Relaxed surfaces of LaOBr (Cmcm)

Miller indices refer to the conventional cell with roughly a = 4.1 Å, b = 17.8 Å, c = 4.1 Å. A slab's termination, or an adsorbate's site, needn't be the most stable one. Unless it was free, the lattice is the bulk crystal's, which may come from another functional.

A (010) slab (4 Br, 4 La and 4 O atoms), relaxed in r2SCAN+rVV10:
12
Lattice="4.0629 0 0 0 4.0512 0 0 0 30.4807" pbc="T T F"
Br 1.016 0 7.885
La 3.047 2.026 9.504
O 3.047 0 10.736
O 1.016 2.026 10.734
La 1.016 0 11.965
Br 3.047 2.026 13.575
Br 1.016 2.026 16.905
La 3.047 0 18.515
O 1.016 0 19.745
O 3.047 2.026 19.747
La 1.016 2.026 20.976
Br 3.047 0 22.596

A (010) slab (6 Br, 6 La and 6 O atoms), relaxed in r2SCAN+rVV10 with the first 6 atoms held:
18
Lattice="4.0629 0 0 0 4.0512 0 0 0 39.6128" pbc="T T F"
Br 1.016 2.026 16.952
La 3.047 0 18.575
O 1.016 0 19.805
O 3.047 2.026 19.808
La 1.016 2.026 21.038
Br 3.047 0 22.661
Br 1.016 0 7.885
La 3.047 2.026 9.504
O 3.047 0 10.736
O 1.016 2.026 10.734
La 1.016 0 11.965
Br 3.047 2.026 13.575
Br 1.016 0 26.037
La 3.047 2.026 27.648
O 3.047 0 28.879
O 1.016 2.026 28.877
La 1.016 0 30.108
Br 3.047 2.026 31.728
